Relaxed structures from a DFT study of these cases:
- MoO2Cl2 adsorbed on a full inhibitor layer of acetic acid (bound by AcOH → C2H3O2* + ½ H2; 7.4 per nm²) on bare W(110)
- the reaction MoO2Cl2 → MoO2Cl* + Cl* at a full inhibitor layer of acetic acid (bound by AcOH → C2H3O2* + ½ H2; 7.4 per nm²) on bare W(110)
- the reaction [C2H3O2]* + MoO2Cl2 → Cl* + [C2H3O2]MoO2Cl* at a full inhibitor layer of acetic acid (bound by AcOH → C2H3O2* + ½ H2; 7.4 per nm²) on bare W(110)
- the reaction MoO2Cl2 → MoOCl2* + O* at a full inhibitor layer of acetic acid (bound by AcOH → C2H3O2* + ½ H2; 7.4 per nm²) on bare W(110)
- MoO2Cl2 adsorbed on a full inhibitor layer of acetic acid (bound by AcOH → C2H3O2* + ½ H2; 7.4 per nm²), less one molecule per cell, on bare W(110)
- the reaction [C2H3O2]* + MoO2Cl2 → Cl* + [C2H3O2]MoO2Cl* at a full inhibitor layer of acetic acid (bound by AcOH → C2H3O2* + ½ H2; 7.4 per nm²), less one molecule per cell, on bare W(110)
- the reaction MoO2Cl2 → MoO2Cl* + Cl* at a full inhibitor layer of acetic acid (bound by AcOH → C2H3O2* + ½ H2; 7.4 per nm²), less one molecule per cell, on bare W(110)

They can include metastable forms and reference structures, such as a clean host or a free molecule. Learned potentials proposed many of the starting structures, and made any amorphous part.

A slab (C20Cl2H30MoO22W84, net moment 0.9 μB), relaxed in r2SCAN+rVV10 with the first 42 atoms held:
159
Lattice="12.9382 0 0 -5.9863 11.47 0 0 0 30" pbc="T T F"
W 3.862 0.273 6
W 11.586 0.819 6
W 6.373 1.365 6
W 1.159 1.912 6
W 8.883 2.458 6
W 3.669 3.004 6
W -1.545 3.55 6
W 6.179 4.096 6
W 0.965 4.643 6
W 8.69 5.189 6
W 3.476 5.735 6
W -1.738 6.281 6
W 5.986 6.827 6
W 0.772 7.374 6
W 8.497 7.92 6
W 3.283 8.466 6
W -1.931 9.012 6
W 5.793 9.558 6
W 0.579 10.104 6
W -4.635 10.651 6
W 3.09 11.197 6
W 0 0 8.235
W 7.724 0.546 8.235
W 2.51 1.092 8.235
W 10.235 1.639 8.235
W 5.021 2.185 8.235
W -0.193 2.731 8.235
W 7.531 3.277 8.235
W 2.317 3.823 8.235
W 10.042 4.37 8.235
W 4.828 4.916 8.235
W -0.386 5.462 8.235
W 7.338 6.008 8.235
W 2.124 6.554 8.235
W -3.09 7.101 8.235
W 4.635 7.647 8.235
W -0.579 8.193 8.235
W 7.145 8.739 8.235
W 1.931 9.285 8.235
W -3.283 9.832 8.235
W 4.441 10.378 8.235
W -0.772 10.924 8.235
W -1.943 8.997 10.442
W 3.866 0.272 10.462
W 11.586 0.812 10.46
W 6.385 1.386 10.458
W 1.161 1.914 10.468
W 8.888 2.454 10.47
W 3.673 3.007 10.451
W -1.551 3.545 10.465
W 6.18 4.092 10.465
W 0.968 4.636 10.464
W 8.686 5.192 10.461
W 3.476 5.736 10.46
W -1.733 6.277 10.464
W 5.978 6.836 10.465
W 0.767 7.366 10.476
W 8.498 7.919 10.463
W 3.275 8.477 10.472
W 5.8 9.564 10.471
W 0.575 10.111 10.457
W -4.632 10.648 10.485
W 3.09 11.198 10.463
W -0.752 10.914 12.545
W 7.716 0.536 12.689
W 2.559 1.091 12.659
W 10.237 1.64 12.683
W 5.026 2.186 12.683
W -0.167 2.713 12.67
W 7.509 3.291 12.678
W 2.322 3.841 12.687
W 10.036 4.36 12.67
W 4.806 4.926 12.662
W -0.416 5.459 12.67
W 7.343 6.013 12.657
W 2.102 6.542 12.664
W -3.115 7.114 12.667
W 4.658 7.653 12.665
W -0.61 8.189 12.672
W 7.151 8.755 12.682
W 1.91 9.274 12.672
W -3.252 9.833 12.69
W 4.426 10.387 12.724
W -5.969 11.462 12.696
O 7.732 0.461 14.715
O 2.599 0.917 14.724
O 10.282 1.931 14.713
O 5.224 2.361 14.741
O 0.056 2.847 14.733
O 2.108 3.711 14.74
O 10.009 4.134 14.745
O 4.869 5.161 14.719
O -0.489 5.676 14.737
O 7.524 6.169 14.729
O -3.348 6.988 14.733
O 4.734 7.38 14.737
O -0.718 7.888 14.739
O 1.848 8.973 14.704
O 7.18 8.987 14.736
O 7.266 3.244 14.754
O 2.105 6.769 14.751
O -3.092 10.18 14.778
O 7.051 11.206 14.761
Cl 4.308 10.374 15.041
C 10.166 3.021 15.34
C 1.088 3.262 15.342
C 4.834 6.271 15.333
C 8.542 6.613 15.338
C -0.691 6.771 15.341
C 2.016 7.89 15.339
H -0.126 10.088 15.29
C 6.215 2.868 15.354
C 7.033 10.086 15.36
C -3.21 11.304 15.358
H 5.246 0.244 15.622
C 7.312 0.076 15.831
C -0.031 10.951 15.955
C 6.119 2.997 16.838
C 10.196 2.982 16.827
C 1.09 3.24 16.834
C 4.902 6.238 16.824
C -0.916 6.728 16.816
C 8.502 6.694 16.827
C 2.12 7.985 16.819
C 6.87 10.025 16.843
C -3.116 11.399 16.848
O 8.039 0.292 16.864
H -1.746 6.051 17.016
H -0.253 10.651 16.978
H 3.6 0.695 17.114
H 5.123 3.351 17.1
H 5.797 5.7 17.128
H 7.527 7.052 17.149
H 3.014 8.568 17.06
H 6.035 9.365 17.075
H 1.91 0.255 17.247
H 10.626 2.043 17.168
H 0.453 2.438 17.202
H 9.174 3.037 17.211
H 2.107 3.133 17.208
H 6.881 3.67 17.223
H 10.756 3.829 17.222
H 0.686 4.188 17.199
H 4.046 5.679 17.208
H 8.654 5.695 17.247
H 4.904 7.24 17.243
H -3.658 7.356 17.195
H -1.138 7.719 17.206
H 1.27 8.533 17.226
H 6.267 2.028 17.319
H -0.037 6.329 17.322
H 2.185 7.007 17.286
H 7.767 9.611 17.306
H -2.836 10.447 17.291
H 6.649 11.007 17.253
Mo 2.388 11.117 18.711
O 3.96 10.453 18.807
O 1.102 10.083 19.156
Cl 8.203 1.76 19.673
